Relaxed surfaces of Au3Pd6In (R-3m)

Miller indices refer to the conventional cell with roughly a = 5.7 Å, c = 34.7 Å. A slab's termination, or an adsorbate's site, needn't be the most stable one. Unless it was free, the lattice is the bulk crystal's, which may come from another functional.

A (0001) slab (6 Au, 2 In and 12 Pd atoms), relaxed in RPBE with the first 4 atoms held:
20
Lattice="5.7852 0 0 -2.8926 5.0101 0 0 0 23.6944" pbc="T T F"
Pd 1.441 0.832 11.882
Pd 4.344 0.832 11.882
In 0 3.34 11.86
Pd 2.893 3.346 11.882
Au 0 0 7.146
Au -1.438 2.51 7.144
Au 1.438 2.51 7.144
Au 0 5.001 7.144
Pd 0 1.664 9.557
Au 2.893 1.67 9.579
Pd -1.452 4.178 9.557
Pd 1.452 4.178 9.557
In 0 0 14.224
Pd -1.446 2.505 14.185
Pd 1.446 2.505 14.185
Pd 0 5.009 14.185
Pd 0 1.668 16.488
Au 2.893 1.67 16.547
Pd -1.448 4.176 16.488
Pd 1.448 4.176 16.488

A (0001) slab with O added as an adsorbate (6 Au, 2 In, 1 O and 12 Pd atoms), relaxed in RPBE with the first 12 atoms held:
21
Lattice="5.7852 0 0 -2.8926 5.0101 0 0 0 23.6944" pbc="T T F"
Au 0 0 5.896
Au -1.438 2.51 5.894
Au 1.438 2.51 5.894
Au 0 5.001 5.894
Pd 0 1.664 8.307
Au 2.893 1.67 8.329
Pd -1.452 4.178 8.307
Pd 1.452 4.178 8.307
Pd 1.441 0.832 10.632
Pd 4.344 0.832 10.632
In 0 3.34 10.61
Pd 2.893 3.346 10.632
In 0 0 12.937
Pd -1.442 2.508 12.931
Pd 1.442 2.508 12.931
Pd 0 5.005 12.931
Pd 0 1.609 15.312
Au 2.893 1.67 15.257
Pd -1.499 4.206 15.312
Pd 1.5 4.206 15.312
O 0 3.34 16.338

A (0001) slab with O added as an adsorbate (6 Au, 2 In, 1 O and 12 Pd atoms), relaxed in RPBE with the first 12 atoms held:
21
Lattice="5.7852 0 0 -2.8926 5.0101 0 0 0 23.6944" pbc="T T F"
Au 0 0 5.896
Au -1.438 2.51 5.894
Au 1.438 2.51 5.894
Au 0 5.001 5.894
Pd 0 1.664 8.307
Au 2.893 1.67 8.329
Pd -1.452 4.178 8.307
Pd 1.452 4.178 8.307
Pd 1.441 0.832 10.632
Pd 4.344 0.832 10.632
In 0 3.34 10.61
Pd 2.893 3.346 10.632
In 0 0 12.93
Pd -1.428 2.515 12.954
Pd 1.429 2.515 12.954
Pd 0 4.99 12.954
Pd 0 1.687 15.311
Au 2.893 1.67 15.267
Pd -1.432 4.167 15.311
Pd 1.432 4.167 15.311
O 0 0 16.447

A (0001) slab with OH added as an adsorbate (6 Au, 1 H, 2 In, 1 O and 12 Pd atoms), relaxed in RPBE with the first 12 atoms held:
22
Lattice="5.7852 0 0 -2.8926 5.0101 0 0 0 23.6944" pbc="T T F"
Au 0 0 5.896
Au -1.438 2.51 5.894
Au 1.438 2.51 5.894
Au 0 5.001 5.894
Pd 0 1.664 8.307
Au 2.893 1.67 8.329
Pd -1.452 4.178 8.307
Pd 1.452 4.178 8.307
Pd 1.441 0.832 10.632
Pd 4.344 0.832 10.632
In 0 3.34 10.61
Pd 2.893 3.346 10.632
Pd -1.408 2.49 12.918
Pd 0.032 4.985 12.918
Pd 1.44 2.509 12.968
In -2.863 4.993 12.971
Au 2.94 1.642 15.237
Pd -1.336 4.111 15.213
Pd 0.098 1.613 15.294
Pd 1.544 4.118 15.294
O 5.294 0.282 16.925
H 4.576 0.697 17.436

A (0001) slab with OH added as an adsorbate (6 Au, 1 H, 2 In, 1 O and 12 Pd atoms), relaxed in RPBE with the first 12 atoms held:
22
Lattice="5.7852 0 0 -2.8926 5.0101 0 0 0 23.6944" pbc="T T F"
Au 0 0 5.896
Au -1.438 2.51 5.894
Au 1.438 2.51 5.894
Au 0 5.001 5.894
Pd 0 1.664 8.307
Au 2.893 1.67 8.329
Pd -1.452 4.178 8.307
Pd 1.452 4.178 8.307
Pd 1.441 0.832 10.632
Pd 4.344 0.832 10.632
In 0 3.34 10.61
Pd 2.893 3.346 10.632
Pd -1.424 2.518 12.936
Pd 1.424 2.518 12.936
Pd 0 4.984 12.936
In 0 0 12.963
Au 2.893 1.67 15.247
Pd 0 1.683 15.267
Pd -1.435 4.169 15.267
Pd 1.435 4.169 15.267
O 0 0 16.755
H 0 0 17.728

A (0001) slab with OH added as an adsorbate (6 Au, 1 H, 2 In, 1 O and 12 Pd atoms), relaxed in RPBE with the first 12 atoms held:
22
Lattice="5.7852 0 0 -2.8926 5.0101 0 0 0 23.6944" pbc="T T F"
Au 0 0 5.896
Au -1.438 2.51 5.894
Au 1.438 2.51 5.894
Au 0 5.001 5.894
Pd 0 1.664 8.307
Au 2.893 1.67 8.329
Pd -1.452 4.178 8.307
Pd 1.452 4.178 8.307
Pd 1.441 0.832 10.632
Pd 4.344 0.832 10.632
In 0 3.34 10.61
Pd 2.893 3.346 10.632
Pd -1.435 2.511 12.922
Pd 1.435 2.512 12.924
Pd 0 4.998 12.922
In 0 0 12.964
Au 2.892 1.671 15.218
Pd -0.001 1.618 15.283
Pd -1.493 4.203 15.273
Pd 1.491 4.203 15.279
O 0.001 3.338 16.659
H 0.021 3.31 17.628

A (0001) slab with OH added as an adsorbate (6 Au, 1 H, 2 In, 1 O and 12 Pd atoms), relaxed in RPBE with the first 12 atoms held:
22
Lattice="5.7852 0 0 -2.8926 5.0101 0 0 0 23.6944" pbc="T T F"
Au 0 0 5.896
Au -1.438 2.51 5.894
Au 1.438 2.51 5.894
Au 0 5.001 5.894
Pd 0 1.664 8.307
Au 2.893 1.67 8.329
Pd -1.452 4.178 8.307
Pd 1.452 4.178 8.307
Pd 1.441 0.832 10.632
Pd 4.344 0.832 10.632
In 0 3.34 10.61
Pd 2.893 3.346 10.632
Pd -1.432 2.523 12.905
Pd 1.443 2.52 12.918
In -2.882 5.004 12.949
Pd 2.929 0.024 12.985
Pd -0.055 1.631 15.181
Pd -1.474 4.154 15.203
Au 2.845 1.597 15.294
Pd 1.374 4.15 15.267
O 2.36 3.213 16.932
H 1.673 2.789 17.48
